Relaxed crystal structures

Zn2SiO4 (I-42m), relaxed in HSE06:
{"group": "I-42m", "cell": {"a": 4.75, "c": 7.722}, "sites": [["Si", "2a", 0, 0, 0], ["Zn", "4d", 0, 0.5, 0.25], ["O", "8i", 0.1981, 0.1981, 0.1218]]}

Cd2SiO4 (I-42m), relaxed in HSE06:
{"group": "I-42m", "cell": {"a": 5.255, "c": 7.819}, "sites": [["Si", "2a", 0, 0, 0], ["Cd", "4d", 0, 0.5, 0.25], ["O", "8i", 0.1824, 0.1824, 0.1164]]}

Cd2SiO4 (I-4), relaxed in HSE06:
{"group": "I-4", "cell": {"a": 4.635, "c": 10.009}, "sites": [["Si", "2a", 0, 0, 0], ["Cd", "2b", 0, 0, 0.5], ["Cd", "2c", 0, 0.5, 0.25], ["O", "8g", 0.1799, 0.222, 0.0962]]}

SnSiO4 (Cmcm), relaxed in HSE06:
{"group": "Cmcm", "cell": {"a": 5.423, "b": 7.953, "c": 6.566}, "sites": [["Sn", "4a", 0, 0, 0], ["Si", "4c", 0, 0.3496, 0.25], ["O", "8f", 0, 0.2432, 0.044], ["O", "8g", 0.2518, 0.4694, 0.25]]}

Cd3SiO5 (P-43m), relaxed in HSE06:
{"group": "P-43m", "cell": {"a": 4.886}, "sites": [["Si", "1a", 0, 0, 0], ["Cd", "3c", 0, 0.5, 0.5], ["O", "1b", 0.5, 0.5, 0.5], ["O", "4e", 0.1915, 0.1915, 0.1915]]}

Zn3SiO5 (R3m), relaxed in HSE06:
{"group": "R3m", "cell": {"a": 6.08, "c": 12.314}, "sites": [["Zn", "9b", 0.16, 0.84, 0], ["Si", "3a", 0, 0, 0.7689], ["O", "3a", 0, 0, 0.3054], ["O", "3a", 0, 0, 0.9032], ["O", "9b", 0.1471, 0.8529, 0.7283]]}

Cd3SiO5 (R3m), relaxed in HSE06:
{"group": "R3m", "cell": {"a": 6.741, "c": 11.811}, "sites": [["Cd", "9b", 0.1615, 0.8385, 0], ["Si", "3a", 0, 0, 0.762], ["O", "3a", 0, 0, 0.2918], ["O", "3a", 0, 0, 0.9027], ["O", "9b", 0.1342, 0.8658, 0.723]]}

Zn3SiO5 (P1), relaxed in HSE06:
{"group": "P1", "cell": {"a": 5.332, "b": 5.664, "c": 4.545, "alpha": 66.79, "beta": 64.4, "gamma": 82.88}, "sites": [["Si", "1a", 0, 0, 0], ["Zn", "1a", 0.3987, 0.1884, 0.2076], ["Zn", "1a", 0.6018, 0.7863, 0.8127], ["Zn", "1a", 0.8113, 0.4089, 0.4104], ["O", "1a", 0.275, 0.9398, 0.0797], ["O", "1a", 0.7504, 0.0934, 0.3074], ["O", "1a", 0.8738, 0.7441, 1.0189], ["O", "1a", 0.079, 0.2217, 0.6083], ["O", "1a", 0.5272, 0.4829, 0.789]]}

Zn3SiO5 (R3m), relaxed in r2SCAN:
{"group": "R3m", "cell": {"a": 6.055, "c": 10.703}, "sites": [["Zn", "9b", 0.1531, 0.8469, 0], ["Si", "3a", 0, 0, 0.5478], ["O", "3a", 0, 0, 0.107], ["O", "3a", 0, 0, 0.3897], ["O", "9b", 0.1482, 0.8518, 0.5874]]}

Zn3SiO5 (C2), relaxed in r2SCAN:
{"group": "C2", "cell": {"a": 11.298, "b": 5.107, "c": 5.965, "beta": 136.28}, "sites": [["Zn", "2a", 0, 0.34, 0], ["Zn", "4c", 0.8833, 0.8244, 0.0834], ["Si", "2b", 0, 0.3113, 0.5], ["O", "2a", 0, 0.9795, 0], ["O", "4c", 0.8346, 0.1229, 0.2275], ["O", "4c", 0.0302, 0.5057, 0.3264]]}
